Relaxed surfaces of Hg3Y2Na2 (P4/mmm)

Miller indices refer to the conventional cell with roughly a = 3.7 Å, c = 26.9 Å. A slab's termination, or an adsorbate's site, needn't be the most stable one. Unless it was free, the lattice is the bulk crystal's, which may come from another functional.

A (001) slab (6 Hg, 4 Na and 4 Y atoms), relaxed in r2SCAN+rVV10 with the first 8 atoms held:
14
Lattice="3.6878 0 0 0 3.6878 0 0 0 39.62" pbc="T T F"
Na 1.844 1.844 13.767
Hg 0 0 15.611
Y 1.844 1.844 17.334
Hg 0 0 19.2
Y 1.844 1.844 21.023
Hg 0 0 22.869
Y 1.844 1.844 24.714
Hg 0 0 26.538
Na 0 0 7.507
Hg 1.844 1.844 9.313
Na 0 0 11.11
Y 1.844 1.844 28.412
Hg 0 0 30.119
Na 1.844 1.844 31.953

A (110) slab (24 Hg, 16 Na and 16 Y atoms), relaxed in r2SCAN+rVV10:
56
Lattice="5.2153 0 0 0 26.905 0 0 0 23.123" pbc="T T F"
Na 2.608 11.629 7.291
Na 2.608 15.276 7.291
Na 0 9.065 7.513
Na 0 17.84 7.513
Y 0 1.819 7.605
Y 0 25.086 7.605
Hg 2.608 0 7.698
Hg 2.608 3.663 7.74
Y 0 5.483 7.733
Hg 2.608 7.243 7.746
Hg 2.608 19.662 7.746
Y 0 21.422 7.733
Hg 2.608 23.242 7.74
Hg 0 13.452 7.968
Hg 2.608 13.452 9.773
Hg 0 0 10.208
Hg 0 3.594 10.238
Hg 0 7.255 10.221
Na 2.608 9.105 10.227
Na 2.608 17.8 10.227
Hg 0 19.65 10.221
Hg 0 23.311 10.238
Y 2.608 1.806 10.285
Y 2.608 5.501 10.298
Y 2.608 21.404 10.298
Y 2.608 25.099 10.285
Na 0 11.71 10.431
Na 0 15.195 10.431
Na 2.608 11.71 12.692
Na 2.608 15.195 12.692
Y 0 1.806 12.838
Y 0 5.501 12.825
Y 0 21.404 12.825
Y 0 25.099 12.838
Hg 2.608 0 12.915
Hg 2.608 3.594 12.885
Hg 2.608 7.255 12.902
Na 0 9.105 12.896
Na 0 17.8 12.896
Hg 2.608 19.65 12.902
Hg 2.608 23.311 12.885
Hg 0 13.452 13.35
Hg 2.608 13.452 15.155
Hg 0 0 15.425
Hg 0 3.663 15.383
Y 2.608 5.483 15.39
Hg 0 7.243 15.377
Hg 0 19.662 15.377
Y 2.608 21.422 15.39
Hg 0 23.242 15.383
Y 2.608 1.819 15.518
Y 2.608 25.086 15.518
Na 2.608 9.065 15.61
Na 2.608 17.84 15.61
Na 0 11.629 15.832
Na 0 15.276 15.832

A (112) slab (30 Hg, 20 Na and 20 Y atoms), relaxed in r2SCAN+rVV10:
70
Lattice="5.2153 0 0 0 27.4058 0 0 0 29.0041" pbc="T T F"
Na 0 17.213 7.308
Hg 2.608 18.833 8.161
Y 0 20.494 8.514
Hg 2.608 22.247 8.845
Na 0 11.028 9.026
Y 0 24.06 9.018
Hg 2.608 25.817 9.447
Na 0 14.435 9.628
Y 0 0.215 9.665
Hg 2.608 12.804 9.997
Hg 2.608 1.976 10.092
Na 2.608 16.437 10.235
Y 0 3.762 10.351
Hg 2.608 5.448 10.626
Hg 0 18.21 10.553
Na 0 7.348 10.677
Y 2.608 19.887 11.06
Hg 0 21.812 11.314
Na 2.608 10.166 11.529
Y 2.608 23.561 11.641
Hg 0 12.264 11.857
Hg 0 25.368 11.881
Y 2.608 27.167 12.274
Hg 0 1.551 12.565
Na 2.608 13.773 12.81
Y 2.608 3.401 12.949
Na 0 15.987 12.944
Hg 0 5.082 13.113
Na 2.608 6.935 13.311
Hg 2.608 17.676 13.261
Y 0 19.482 13.526
Na 0 9.617 13.865
Hg 2.608 21.326 13.877
Y 0 23.129 14.196
Hg 2.608 11.222 14.502
Hg 2.608 24.925 14.502
Y 0 26.72 14.808
Hg 2.608 1.117 15.127
Na 0 12.827 15.14
Y 0 2.961 15.478
Hg 2.608 4.767 15.743
Na 2.608 15.508 15.693
Hg 0 17.361 15.891
Na 0 6.456 16.06
Y 2.608 19.042 16.055
Na 2.608 8.67 16.194
Hg 0 20.892 16.439
Y 2.608 22.682 16.73
Hg 0 10.18 17.147
Hg 0 24.481 17.123
Y 2.608 26.288 17.363
Na 2.608 12.277 17.475
Hg 0 0.631 17.69
Y 2.608 2.557 17.944
Na 0 15.096 18.327
Hg 2.608 16.995 18.378
Hg 0 4.233 18.451
Y 0 18.681 18.653
Na 2.608 6.006 18.769
Hg 2.608 20.467 18.912
Hg 2.608 9.639 19.007
Y 0 22.228 19.339
Na 0 8.008 19.376
Hg 2.608 24.033 19.557
Na 0 11.415 19.978
Y 0 25.789 19.986
Hg 2.608 0.197 20.159
Y 0 1.949 20.49
Hg 2.608 3.61 20.843
Na 0 5.23 21.696

A (112) slab (42 Hg, 28 Na and 28 Y atoms), relaxed in r2SCAN+rVV10:
98
Lattice="5.2153 0 0 0 27.4058 0 0 0 34.1241" pbc="T T F"
Na 0 17.269 7.308
Hg 2.608 18.961 8.04
Y 0 20.62 8.39
Hg 2.608 22.371 8.792
Na 0 10.601 8.903
Y 0 24.179 9.016
Na 0 14.116 9.492
Hg 2.608 25.925 9.488
Y 0 0.317 9.723
Hg 2.608 12.341 9.846
Na 2.608 16.519 10.087
Hg 2.608 2.063 10.17
Hg 0 18.339 10.432
Y 0 3.859 10.453
Hg 2.608 5.573 10.831
Na 0 7.39 10.95
Y 2.608 19.998 10.939
Hg 0 21.889 11.238
Na 2.608 9.918 11.646
Y 2.608 23.63 11.633
Hg 0 11.915 11.653
Hg 0 25.436 11.914
Y 2.608 27.212 12.351
Na 2.608 13.561 12.546
Hg 0 1.589 12.631
Na 0 16.029 12.675
Y 2.608 3.425 13.024
Hg 2.608 17.754 13.101
Hg 0 5.099 13.258
Y 0 19.504 13.413
Na 2.608 6.933 13.677
Hg 2.608 21.334 13.823
Na 0 9.553 14.042
Y 0 23.13 14.157
Hg 2.608 24.913 14.529
Hg 2.608 11.168 14.63
Na 0 12.928 14.791
Y 0 26.731 14.865
Hg 2.608 1.127 15.23
Na 2.608 15.505 15.382
Y 0 2.939 15.571
Hg 0 17.308 15.646
Hg 2.608 4.646 15.884
Y 2.608 18.974 15.978
Na 0 6.426 16.191
Hg 0 20.815 16.336
Na 2.608 8.913 16.712
Y 2.608 22.605 16.711
Hg 0 10.725 17.062
Hg 0 24.428 17.062
Na 2.608 12.537 17.412
Y 2.608 26.251 17.413
Hg 0 0.636 17.788
Na 0 15.025 17.934
Y 2.608 2.477 18.146
Hg 2.608 16.805 18.24
Hg 0 4.143 18.478
Y 0 18.512 18.553
Na 2.608 5.946 18.742
Hg 2.608 20.324 18.894
Na 0 8.523 19.333
Y 0 22.126 19.259
Hg 2.608 10.283 19.494
Hg 2.608 23.944 19.595
Y 0 25.727 19.967
Na 0 11.898 20.082
Hg 2.608 0.117 20.301
Na 2.608 14.517 20.447
Y 0 1.947 20.711
Hg 0 16.352 20.866
Hg 2.608 3.697 21.023
Y 2.608 18.026 21.1
Na 0 5.422 21.45
Hg 0 19.862 21.493
Na 2.608 7.89 21.579
Y 2.608 21.645 21.773
Hg 0 23.42 22.21
Hg 0 9.535 22.471
Na 2.608 11.533 22.478
Y 2.608 25.227 22.491
Hg 0 26.967 22.886
Y 2.608 1.453 23.185
Na 0 14.061 23.174
Hg 2.608 15.878 23.293
Hg 0 3.112 23.692
Y 0 17.592 23.671
Na 2.608 4.932 24.037
Hg 2.608 19.388 23.954
Hg 2.608 9.11 24.278
Y 0 21.134 24.401
Na 0 7.335 24.633
Hg 2.608 22.932 24.636
Y 0 24.678 25.108
Na 0 10.85 25.221
Hg 2.608 26.486 25.332
Y 0 0.83 25.734
Hg 2.608 2.489 26.084
Na 0 4.182 26.816

A (114) slab (30 Hg, 20 Na and 20 Y atoms), relaxed in r2SCAN+rVV10 with the first 44 atoms held:
70
Lattice="5.2153 0 0 0 28.8561 0 0 0 31.6052" pbc="T T F"
Hg 0 19.78 12.045
Hg 2.608 27.564 12.266
Na 0 13.772 12.513
Na 0 7.126 12.733
Y 2.608 21.48 12.704
Y 0 0.448 12.941
Hg 2.608 15.491 13.179
Hg 2.608 8.772 13.371
Hg 0 23.201 13.371
Hg 2.608 2.054 13.563
Y 0 17.097 13.802
Na 0 10.419 14.01
Y 2.608 24.921 14.038
Na 0 3.773 14.23
Hg 2.608 18.837 14.476
Hg 0 26.622 14.698
Na 2.608 12.829 14.944
Y 0 20.537 15.136
Na 2.608 6.183 15.164
Y 2.608 28.361 15.372
Hg 0 14.548 15.61
Hg 0 7.83 15.803
Hg 2.608 22.258 15.803
Hg 0 1.112 15.995
Y 2.608 16.155 16.233
Na 2.608 9.477 16.441
Y 0 23.978 16.47
Na 2.608 2.83 16.661
Hg 0 17.894 16.908
Hg 2.608 25.679 17.129
Na 0 11.887 17.375
Na 0 5.241 17.596
Y 2.608 19.595 17.567
Y 0 27.419 17.803
Hg 2.608 13.606 18.042
Hg 2.608 6.887 18.234
Hg 0 21.315 18.234
Hg 2.608 0.169 18.426
Y 0 15.212 18.665
Na 0 8.534 18.872
Y 2.608 23.036 18.901
Na 0 1.888 19.092
Hg 2.608 16.952 19.339
Hg 0 24.736 19.56
Na 0 15.968 7.447
Hg 2.608 17.51 8.386
Y 0 19.091 9.013
Hg 2.608 20.748 9.708
Na 2.608 14.767 10.051
Y 0 22.487 10.283
Hg 0 16.497 10.671
Hg 2.608 24.134 11.029
Y 2.608 18.017 11.412
Y 0 25.889 11.609
Na 2.608 4.227 19.808
Y 0 18.622 19.998
Y 2.608 26.5 20.193
Hg 2.608 20.379 20.577
Hg 0 5.869 20.782
Hg 0 28.049 20.957
Na 2.608 7.834 21.182
Y 0 22.025 21.322
Na 2.608 0.924 21.609
Hg 2.608 23.767 21.896
Na 0 3.314 22.577
Hg 2.608 5.165 22.608
Y 0 25.424 22.579
Hg 2.608 27.007 23.218
Na 0 6.597 23.751
Na 0 28.582 24.173

A (221) slab (48 Hg, 32 Na and 32 Y atoms), relaxed in r2SCAN+rVV10 with the first 43 atoms held:
112
Lattice="5.2153 0 0 2.6077 53.873 0 0 0 25.5933" pbc="T T F"
Hg 2.608 23.082 10.814
Y 5.215 24.904 10.902
Hg 2.608 26.747 10.991
Y 5.215 28.59 11.081
Hg 2.608 30.412 11.169
Y 5.215 32.276 11.259
Hg 2.608 33.997 11.343
Na 5.215 35.838 11.432
Na 2.608 38.42 11.557
Hg 5.215 40.184 11.642
Na 2.608 41.948 11.728
Na 5.215 44.53 11.853
Hg 2.608 46.371 11.942
Y 5.215 48.092 12.026
Hg 2.608 49.956 12.116
Y 5.215 51.778 12.204
Hg 2.608 53.621 12.294
Y 2.608 1.591 12.383
Hg 5.215 3.412 12.471
Y 2.608 5.276 12.561
Hg 5.215 6.997 12.645
Na 2.608 8.838 12.734
Na 5.215 11.42 12.859
Hg 2.608 13.184 12.945
Na 5.215 14.948 13.03
Na 2.608 17.53 13.155
Hg 5.215 19.372 13.245
Y 2.608 21.092 13.328
Hg 5.215 22.956 13.418
Y 2.608 24.778 13.507
Hg 5.215 26.621 13.596
Y 2.608 28.464 13.685
Hg 5.215 30.286 13.773
Y 2.608 32.15 13.864
Hg 5.215 33.87 13.947
Na 2.608 35.712 14.036
Na 5.215 38.294 14.162
Hg 2.608 40.058 14.247
Na 5.215 41.822 14.333
Na 2.608 44.404 14.458
Hg 5.215 46.245 14.547
Y 2.608 47.966 14.63
Hg 5.215 49.83 14.721
Na 5.215 11.843 7.499
Na 5.215 15.437 7.528
Na 2.608 17.83 7.778
Hg 2.606 13.684 8.14
Hg 5.216 19.601 8.108
Y 2.608 21.368 8.191
Hg 5.216 23.185 8.277
Y 2.608 25.042 8.293
Hg 5.216 26.87 8.455
Y 2.608 28.7 8.469
Hg 5.216 30.544 8.626
Y 2.608 32.368 8.722
Na 2.608 35.952 8.662
Hg 5.216 34.137 8.817
Na 5.215 38.498 8.836
Na 5.214 42.137 9.012
Na 2.607 44.676 9.086
Hg 2.606 40.304 9.22
Hg 5.215 46.468 9.415
Y 2.608 48.235 9.489
Hg 5.215 50.059 9.572
Y 2.608 51.906 9.588
Y 5.216 1.684 9.763
Hg 5.215 53.735 9.752
Hg 2.609 3.528 9.931
Y 5.216 5.348 10.025
Na 5.217 8.922 9.984
Hg 5.214 13.555 10.038
Hg 2.61 7.111 10.108
Na 2.607 11.524 10.269
Na 5.215 17.645 10.53
Na 2.607 15.28 10.616
Hg 2.608 19.473 10.602
Y 5.215 21.215 10.742
Y 2.607 51.654 14.77
Hg 5.215 53.473 14.901
Y 5.215 1.417 14.953
Hg 2.607 3.204 15.071
Y 5.215 5.11 15.125
Hg 2.607 6.858 15.324
Na 5.214 8.693 15.423
Hg 5.207 13.089 15.368
Na 2.602 11.285 15.538
Na 2.602 14.876 15.755
Hg 2.605 19.23 15.771
Na 5.213 17.417 15.923
Y 5.214 20.993 15.863
Hg 2.607 22.822 15.956
Y 5.215 24.667 16.118
Hg 2.608 26.498 16.134
Y 5.215 28.323 16.296
Hg 2.608 30.174 16.315
Y 5.216 31.999 16.397
Hg 2.608 33.767 16.476
Hg 5.212 39.939 16.669
Na 5.215 35.56 16.803
Na 2.606 38.104 16.877
Na 2.605 41.745 17.054
Hg 2.606 46.094 17.068
Na 5.214 44.28 17.228
Y 5.215 47.861 17.166
Hg 2.607 49.69 17.25
Y 5.214 51.515 17.412
Hg 2.607 53.339 17.429
Y 2.607 1.261 17.612
Hg 5.214 3.107 17.585
Y 2.607 4.904 17.685
Hg 5.215 6.592 17.828
Na 2.607 8.408 18.239

A (113) slab (30 Hg, 20 Na and 20 Y atoms), relaxed in r2SCAN+rVV10 with the first 37 atoms held:
70
Lattice="5.2153 0 0 2.6077 28.0192 0 0 0 30.3981" pbc="T T F"
Na 2.608 12.429 11.936
Hg 5.215 4.057 12.218
Y 2.608 22.607 12.18
Na 2.608 5.827 12.732
Na 5.215 14.911 12.658
Hg 5.215 24.379 12.695
Hg 2.608 16.682 13.173
Y 2.608 26.151 13.21
Na 5.215 8.309 13.454
Y 5.215 18.336 13.654
Hg 5.215 27.902 13.72
Hg 2.608 10.005 13.947
Y 5.215 1.675 14.24
Hg 2.608 20.128 14.175
Na 5.215 11.701 14.44
Hg 2.608 3.329 14.721
Y 5.215 21.879 14.684
Na 5.215 5.099 15.236
Na 2.608 14.183 15.162
Hg 2.608 23.651 15.199
Hg 5.215 15.954 15.677
Y 5.215 25.423 15.714
Na 2.608 7.581 15.958
Y 2.608 17.608 16.158
Hg 2.608 27.174 16.223
Hg 5.215 9.277 16.451
Y 2.608 0.947 16.744
Hg 5.215 19.4 16.679
Na 2.608 10.973 16.944
Hg 5.215 2.601 17.225
Y 2.608 21.151 17.188
Na 2.608 4.371 17.74
Na 5.215 13.455 17.666
Hg 5.215 22.923 17.703
Hg 2.608 15.225 18.181
Y 2.608 24.695 18.218
Na 5.215 6.853 18.462
Na 5.215 16.644 7.443
Hg 2.608 18.284 8.228
Y 5.215 19.908 8.714
Hg 2.608 21.617 9.257
Y 5.215 23.409 9.663
Na 2.608 15.704 10.101
Hg 2.608 25.104 10.275
Hg 5.215 17.495 10.6
Y 5.215 26.887 10.702
Na 2.608 9.109 10.863
Y 2.608 19.067 11.201
Hg 5.215 0.583 11.279
Hg 5.215 10.729 11.643
Hg 5.215 20.917 11.669
Y 2.608 2.351 11.77
Y 5.215 16.934 18.629
Hg 5.215 26.399 18.722
Hg 2.608 18.699 19.12
Y 5.215 0.232 19.199
Hg 2.608 8.457 19.2
Na 5.215 10.373 19.396
Y 5.215 20.415 19.697
Hg 2.608 1.834 19.827
Hg 2.608 22.195 20.122
Na 5.215 3.628 20.336
Y 5.215 23.895 20.731
Hg 2.608 25.684 21.143
Na 2.608 6.095 21.231
Hg 5.215 7.933 21.187
Y 5.215 27.391 21.667
Na 2.608 9.497 22.096
Hg 5.215 1.004 22.167
Na 2.608 2.637 23.006

A (111) slab (24 Hg, 16 Na and 16 Y atoms), relaxed in r2SCAN+rVV10 with the first 22 atoms held:
56
Lattice="5.2153 0 0 2.6077 27.031 0 0 0 25.4327" pbc="T T F"
Na 5.215 17.469 10.836
Hg 2.608 19.304 11.013
Y 5.215 21.019 11.18
Hg 2.608 22.876 11.36
Y 5.215 24.691 11.536
Hg 2.608 26.528 11.714
Y 2.608 1.334 11.892
Hg 5.215 3.149 12.068
Y 2.608 5.006 12.248
Hg 5.215 6.721 12.414
Na 2.608 8.556 12.592
Na 5.215 11.129 12.841
Hg 2.608 12.887 13.011
Na 5.215 14.645 13.182
Na 2.608 17.217 13.431
Hg 5.215 19.052 13.609
Y 2.608 20.767 13.775
Hg 5.215 22.624 13.955
Y 2.608 24.44 14.131
Hg 5.215 26.276 14.309
Y 5.215 1.082 14.487
Hg 2.608 2.897 14.663
Na 5.213 11.819 7.509
Na 5.214 15.408 7.729
Na 2.607 17.767 8.113
Hg 2.605 13.622 8.241
Hg 5.214 19.517 8.488
Y 2.607 21.283 8.655
Hg 5.215 23.099 8.822
Y 2.607 24.948 8.934
Hg 5.215 26.77 9.185
Y 5.215 1.56 9.285
Hg 2.608 3.392 9.536
Y 5.216 5.207 9.717
Na 5.216 8.775 9.847
Hg 2.609 6.962 9.887
Hg 5.215 13.39 10.138
Na 2.607 11.354 10.256
Na 2.608 15.088 10.794
Y 5.215 4.754 14.81
Hg 2.607 6.486 15.086
Na 5.214 8.308 15.273
Hg 5.211 12.674 15.427
Na 2.605 10.869 15.51
Na 2.605 14.441 15.901
Hg 2.606 18.781 16.124
Na 5.214 16.965 16.189
Y 5.215 20.538 16.304
Hg 2.607 22.355 16.486
Y 5.215 24.185 16.732
Hg 2.607 26.017 16.838
Y 2.608 0.777 17.094
Hg 5.216 2.633 17.18
Y 2.608 4.421 17.363
Hg 5.216 6.1 17.58
Na 2.608 7.897 18.072

A (113) slab (48 Hg, 32 Na and 32 Y atoms), relaxed in r2SCAN+rVV10:
112
Lattice="5.2153 0 0 0 54.062 0 0 0 25.682" pbc="T T F"
Na 0 33.688 6.423
Na 2.608 45.246 6.604
Hg 2.608 31.969 7.139
Y 0 30.329 7.619
Na 0 42.873 7.841
Hg 2.608 28.58 8.173
Y 0 26.775 8.556
Na 2.608 8.178 8.658
Na 2.608 40.643 8.718
Y 2.608 0.838 8.849
Y 2.608 4.518 8.848
Hg 0 6.286 8.808
Na 0 37.918 8.792
Hg 0 2.66 8.91
Hg 0 45.917 8.897
Na 2.608 34.606 9.049
Y 2.608 51.244 8.981
Hg 0 53.076 8.974
Na 0 11.317 9.124
Hg 0 49.386 9.105
Hg 2.608 25.06 9.156
Y 2.608 47.593 9.245
Hg 0 32.731 9.497
Y 0 23.257 9.595
Na 2.608 43.927 9.727
Na 2.608 14.979 10.041
Y 2.608 31.085 10.08
Hg 2.608 21.499 10.225
Hg 0 29.246 10.561
Hg 0 40.681 10.645
Y 0 19.703 10.691
Y 2.608 27.536 11.122
Na 2.608 38.366 11.08
Hg 2.608 18.051 11.167
Hg 2.608 6.329 11.319
Na 0 8.305 11.344
Hg 2.608 2.71 11.447
Y 0 4.576 11.363
Y 0 0.869 11.499
Hg 0 25.771 11.543
Na 0 35.289 11.454
Hg 2.608 53.16 11.512
Hg 0 13.098 11.631
Y 0 51.295 11.599
Na 2.608 11.218 11.722
Y 0 47.543 11.688
Hg 2.608 49.526 11.694
Na 0 43.891 11.826
Na 0 16.234 11.911
Hg 2.608 45.927 11.877
Hg 2.608 41.607 12.028
Y 2.608 24.033 12.124
Hg 2.608 33.482 12.069
Y 0 31.842 12.516
Hg 0 22.277 12.569
Hg 0 38.213 12.679
Hg 2.608 14.088 13.003
Hg 2.608 30.024 13.113
Y 2.608 20.46 13.166
Hg 0 18.819 13.613
Y 0 28.268 13.558
Hg 0 10.694 13.654
Hg 0 6.374 13.805
Na 2.608 36.067 13.771
Na 2.608 8.411 13.856
Hg 0 2.775 13.988
Y 2.608 4.758 13.994
Na 0 41.083 13.96
Y 2.608 1.006 14.083
Hg 2.608 26.53 14.139
Hg 2.608 39.203 14.051
Na 2.608 17.012 14.228
Hg 0 49.591 14.235
Y 2.608 51.432 14.183
Hg 0 53.203 14.17
Na 2.608 43.996 14.338
Y 2.608 47.725 14.319
Hg 0 45.972 14.363
Hg 0 34.251 14.515
Na 0 13.935 14.602
Y 0 24.765 14.56
Hg 2.608 11.62 15.037
Y 2.608 32.598 14.991
Hg 2.608 23.055 15.121
Hg 0 30.802 15.457
Y 0 21.216 15.602
Na 0 37.323 15.641
Na 0 8.374 15.955
Y 2.608 29.044 16.087
Hg 2.608 19.571 16.185
Y 0 4.708 16.437
Hg 0 27.241 16.526
Hg 2.608 2.916 16.577
Na 0 17.695 16.633
Na 2.608 40.984 16.558
Y 0 1.057 16.701
Hg 2.608 53.287 16.708
Hg 2.608 6.384 16.785
Y 0 47.783 16.834
Hg 2.608 49.641 16.772
Y 0 51.463 16.833
Na 2.608 14.384 16.89
Hg 2.608 46.015 16.874
Na 0 11.658 16.964
Na 0 44.123 17.025
Y 2.608 25.526 17.126
Hg 0 23.721 17.509
Na 2.608 9.428 17.841
Y 2.608 21.972 18.063
Hg 0 20.332 18.543
Na 0 7.055 19.078
Na 2.608 18.613 19.259

A (221) slab (48 Hg, 32 Na and 32 Y atoms), relaxed in r2SCAN+rVV10 with the first 42 atoms held:
112
Lattice="5.2153 0 0 2.6077 53.873 0 0 0 25.633" pbc="T T F"
Hg 5.215 26.621 10.906
Y 2.608 28.464 10.995
Hg 5.215 30.286 11.083
Y 2.608 32.15 11.174
Hg 5.215 33.87 11.257
Na 2.608 35.712 11.346
Na 5.215 38.294 11.471
Hg 2.608 40.058 11.557
Na 5.215 41.822 11.642
Na 2.608 44.404 11.768
Hg 5.215 46.245 11.857
Y 2.608 47.966 11.94
Hg 5.215 49.83 12.03
Y 2.608 51.651 12.119
Hg 5.215 53.494 12.208
Y 5.215 1.464 12.297
Hg 2.608 3.286 12.386
Y 5.215 5.15 12.476
Hg 2.608 6.871 12.559
Na 5.215 8.712 12.649
Na 2.608 11.294 12.774
Hg 5.215 13.058 12.859
Na 2.608 14.822 12.945
Na 5.215 17.404 13.07
Hg 2.608 19.245 13.159
Y 5.215 20.966 13.242
Hg 2.608 22.83 13.333
Y 5.215 24.652 13.421
Hg 2.608 26.495 13.51
Y 5.215 28.338 13.6
Hg 2.608 30.16 13.688
Y 5.215 32.023 13.778
Hg 2.608 33.744 13.862
Na 5.215 35.585 13.951
Na 2.608 38.167 14.076
Hg 5.215 39.931 14.162
Na 2.608 41.696 14.247
Na 5.215 44.277 14.372
Hg 2.608 46.119 14.461
Y 5.215 47.84 14.545
Hg 2.608 49.703 14.635
Y 5.215 51.525 14.723
Na 2.584 15.134 7.513
Na 5.208 17.728 7.686
Hg 2.604 19.525 8.028
Hg 5.181 13.522 8.137
Y 5.213 21.284 8.113
Hg 2.607 23.104 8.204
Y 5.215 24.943 8.197
Hg 2.607 26.75 8.367
Y 5.215 28.582 8.383
Hg 2.608 30.423 8.54
Y 5.216 32.245 8.637
Na 5.215 35.829 8.578
Hg 2.608 34.015 8.733
Na 2.607 38.371 8.75
Na 2.607 42.012 8.927
Na 5.215 44.553 9.001
Hg 5.214 40.178 9.136
Hg 2.607 46.345 9.329
Y 5.215 48.114 9.405
Hg 2.608 49.937 9.488
Y 5.215 51.786 9.502
Y 2.608 1.567 9.68
Hg 2.608 53.612 9.668
Hg 5.217 3.414 9.848
Na 2.614 8.822 9.776
Y 2.61 5.242 9.948
Hg 5.221 7.019 10.033
Hg 2.625 13.197 10.066
Na 5.228 11.274 10.181
Na 2.609 17.555 10.43
Na 5.223 15.162 10.543
Hg 5.215 19.384 10.509
Y 2.607 21.13 10.663
Hg 5.215 23.019 10.729
Y 2.607 24.817 10.856
Hg 2.607 53.344 14.817
Y 2.608 1.296 14.861
Hg 5.215 3.099 14.987
Y 2.608 4.996 15.048
Hg 5.216 6.725 15.222
Na 2.607 8.594 15.336
Hg 2.605 12.943 15.281
Na 5.214 11.13 15.417
Hg 5.213 19.112 15.689
Na 5.214 14.629 15.842
Na 2.606 17.266 15.825
Y 2.607 20.874 15.778
Hg 5.214 22.7 15.872
Y 2.607 24.55 16.038
Hg 5.216 26.378 16.052
Y 2.608 28.203 16.216
Hg 5.216 30.052 16.229
Y 2.608 31.875 16.313
Hg 5.217 33.645 16.389
Hg 2.61 39.813 16.583
Na 2.609 35.436 16.718
Na 5.217 37.978 16.791
Na 5.216 41.618 16.968
Hg 5.215 45.972 16.984
Na 2.608 44.158 17.14
Y 2.608 47.74 17.081
Hg 5.215 49.562 17.178
Y 2.607 51.399 17.343
Hg 5.215 53.234 17.356
Y 5.215 1.163 17.514
Hg 2.607 3.009 17.497
Y 5.215 4.819 17.609
Hg 2.607 6.541 17.719
Na 2.607 11.511 17.976
Na 5.214 8.396 18.074

A (104) slab (24 Hg, 16 Na and 16 Y atoms), relaxed in r2SCAN+rVV10 with the first 27 atoms held:
56
Lattice="3.6878 0 0 0 30.6834 0 0 0 30.323" pbc="T T F"
Hg 0 29.956 12.183
Na 1.844 11.179 12.403
Y 1.844 19.314 12.658
Na 0 8.026 12.777
Y 1.844 27.559 12.972
Hg 0 16.829 13.398
Hg 1.844 5.591 13.545
Hg 0 25.036 13.692
Y 1.844 14.306 14.117
Na 0 3.156 14.312
Y 1.844 22.55 14.432
Na 1.844 0.002 14.687
Hg 0 11.909 14.906
Hg 0 20.046 15.161
Hg 0 28.183 15.417
Na 1.844 9.406 15.636
Y 1.844 17.541 15.891
Na 0 6.253 16.011
Y 1.844 25.786 16.206
Hg 0 15.056 16.631
Hg 1.844 3.818 16.778
Hg 0 23.263 16.925
Y 1.844 12.533 17.351
Na 0 1.383 17.546
Y 1.844 20.777 17.665
Na 1.844 28.913 17.92
Hg 0 10.136 18.14
Y 1.844 17.782 7.809
Hg 0 15.507 8.533
Hg 0 23.676 8.823
Na 1.844 12.971 9.113
Y 1.844 21.213 9.441
Na 0 9.374 9.457
Hg 0 18.749 10.055
Hg 1.844 7.052 10.604
Hg 0 26.771 10.555
Y 1.844 16.123 10.944
Na 1.844 1.376 11.034
Na 0 4.617 11.058
Y 1.844 24.369 11.179
Hg 0 13.711 11.677
Hg 0 21.854 11.926
Hg 0 18.095 18.491
Hg 0 26.407 18.642
Y 1.844 15.658 19.116
Na 1.844 7.986 19.207
Na 0 4.775 19.271
Y 1.844 24.022 19.384
Hg 1.844 2.356 19.718
Hg 0 13.205 19.735
Hg 0 21.431 20.26
Y 1.844 19.044 20.755
Na 0 0.054 20.868
Na 1.844 27.162 21.209
Hg 0 24.645 21.805
Y 1.844 22.371 22.511

A (104) slab (36 Hg, 24 Na and 24 Y atoms), relaxed in r2SCAN+rVV10 with the first 27 atoms held:
84
Lattice="3.6878 0 0 0 30.6834 0 0 0 36.7903" pbc="T T F"
Hg 0 28.183 15.417
Na 1.844 9.406 15.636
Y 1.844 17.541 15.891
Na 0 6.253 16.011
Y 1.844 25.786 16.206
Hg 0 15.056 16.631
Hg 1.844 3.818 16.778
Hg 0 23.263 16.925
Y 1.844 12.533 17.351
Na 0 1.383 17.546
Y 1.844 20.777 17.665
Na 1.844 28.913 17.92
Hg 0 10.136 18.14
Hg 0 18.273 18.395
Hg 0 26.41 18.651
Na 1.844 7.633 18.87
Y 1.844 15.769 19.125
Na 0 4.48 19.244
Y 1.844 24.013 19.439
Hg 0 13.283 19.865
Hg 1.844 2.045 20.012
Hg 0 21.49 20.159
Y 1.844 10.76 20.585
Na 0 30.293 20.78
Y 1.844 19.005 20.899
Na 1.844 27.14 21.154
Hg 0 8.363 21.373
Y 1.844 17.844 7.795
Hg 0 15.576 8.522
Hg 0 23.721 8.829
Na 1.844 13.06 9.035
Na 0 9.394 9.432
Y 1.844 21.256 9.433
Hg 0 18.798 10.045
Hg 0 26.782 10.572
Hg 1.844 7.29 10.834
Na 0 4.776 10.929
Y 1.844 16.19 10.93
Na 1.844 1.345 11.089
Y 1.844 24.383 11.197
Hg 0 13.797 11.613
Hg 0 21.884 11.921
Na 1.844 11.287 12.201
Hg 0 29.845 12.196
Y 1.844 19.353 12.642
Na 0 8.339 13.032
Y 1.844 27.552 12.979
Hg 1.844 5.773 13.413
Hg 0 16.867 13.418
Hg 0 24.984 13.732
Na 0 3.22 14.145
Y 1.844 14.301 14.094
Y 1.844 22.516 14.455
Na 1.844 0.028 14.666
Hg 0 11.887 14.855
Hg 0 20.017 15.173
Hg 0 16.493 21.617
Hg 0 24.665 21.929
Na 1.844 5.825 22.085
Y 1.844 14.012 22.371
Na 0 2.659 22.645
Y 1.844 22.249 22.687
Hg 0 11.546 23.111
Hg 1.844 0.116 23.387
Hg 0 19.684 23.37
Y 1.844 8.963 23.791
Na 0 28.233 23.753
Y 1.844 17.169 24.115
Hg 0 6.656 24.557
Na 1.844 25.287 24.569
Hg 0 14.499 24.993
Hg 0 22.789 25.162
Y 1.844 12.072 25.599
Na 1.844 4.481 25.66
Y 1.844 20.409 25.842
Na 0 1.087 25.88
Hg 1.844 29.266 25.956
Hg 0 9.622 26.18
Hg 0 17.849 26.683
Y 1.844 15.467 27.232
Na 0 27.167 27.353
Na 1.844 23.521 27.747
Hg 0 21.01 28.27
Y 1.844 18.743 28.975
